Relaxed structures: I-42d ZnSnAs2(110) on Pnma P2O5(100)

2 cells of ZnSnAs2(110) on 3 of P2O5(100), with [1-10] along [011]; the film is strained by +5.0% and +2.3% in the plane and −1.8% along its normal. The learned potential PET-MAD placed the film on the substrate, for up to three pairs of terminations. DFT then relaxed up to 6 Å on each side of the interface, with the rest of the substrate held and the rest of the film rigid, and the same atoms of each slab alone.

The strained slab of I-42d ZnSnAs2(110) alone (44 As, 22 Sn and 22 Zn atoms), relaxed in r2SCAN+rVV10:
88
Lattice="4.8876 7.0947 0 -9.7751 7.0947 0 0 0 34.56" pbc="T T F"
As -3.568 6.911 6.933
As 3.764 6.911 6.933
As 1.462 3.431 6.985
As -0.981 10.525 6.984
Zn -3.708 4.559 7.635
Sn -8.681 7.974 7.63
Sn -1.35 7.975 7.631
Zn -6.153 11.655 7.636
Zn -4.547 7.778 9.05
As -2.225 3.238 9.063
Sn 0.227 4.267 9.144
Zn 2.785 7.778 9.05
As -4.669 10.333 9.063
Sn -2.216 11.36 9.143
As -6.93 6.945 9.247
As 0.401 6.946 9.247
As -3.34 6.956 11.081
As 3.992 6.956 11.081
Sn -3.427 4.257 11.192
Zn -8.294 7.814 11.2
Zn -0.964 7.814 11.2
Sn -5.871 11.352 11.192
As 1.432 3.264 11.282
As -1.011 10.359 11.283
As -7.107 6.806 13.126
As 0.224 6.806 13.126
Zn 0.262 4.248 13.21
Sn -4.641 7.809 13.214
Sn 2.691 7.809 13.214
Zn -2.182 11.343 13.21
As -2.107 3.413 13.306
As -4.551 10.507 13.306
As 1.557 3.415 15.152
Zn -3.405 4.247 15.247
Sn -8.307 7.812 15.246
Sn -0.976 7.812 15.246
As -0.887 10.51 15.152
Zn -5.849 11.342 15.247
As -3.44 6.803 15.333
As 3.891 6.803 15.333
As -2.22 3.258 17.186
As -4.664 10.353 17.186
Sn 0.247 4.262 17.274
Zn -4.626 7.796 17.271
Zn 2.705 7.796 17.271
Sn -2.197 11.357 17.274
As -6.995 6.96 17.366
As 0.336 6.96 17.366
As -3.331 6.963 19.212
As 4.001 6.962 19.212
Sn -3.419 4.265 19.306
Zn -8.293 7.794 19.307
Zn -0.961 7.794 19.307
Sn -5.863 11.359 19.306
As 1.447 3.256 19.393
As -0.996 10.351 19.393
As -7.107 6.806 21.246
As 0.224 6.806 21.246
Zn 0.262 4.248 21.331
Sn -4.641 7.809 21.334
Sn 2.691 7.809 21.334
Zn -2.182 11.343 21.331
As -2.107 3.413 21.426
As -4.551 10.507 21.426
As 1.548 3.427 23.256
As -0.896 10.522 23.256
Zn -3.412 4.247 23.35
Sn -8.306 7.822 23.361
Sn -0.974 7.822 23.361
Zn -5.856 11.342 23.35
As -3.448 6.81 23.465
As 3.883 6.81 23.465
As -2.209 3.196 25.295
As -4.653 10.291 25.295
Sn 0.222 4.274 25.399
Sn -2.221 11.368 25.399
As -6.974 6.962 25.48
As 0.357 6.962 25.48
Zn -4.573 7.736 25.502
Zn 2.759 7.736 25.502
Sn -3.7 4.548 26.939
Zn -8.671 7.958 26.936
Zn -1.339 7.958 26.936
Sn -6.144 11.643 26.939
As 1.375 3.333 27.562
As -3.495 7.006 27.611
As 3.837 7.006 27.611
As -1.069 10.428 27.562
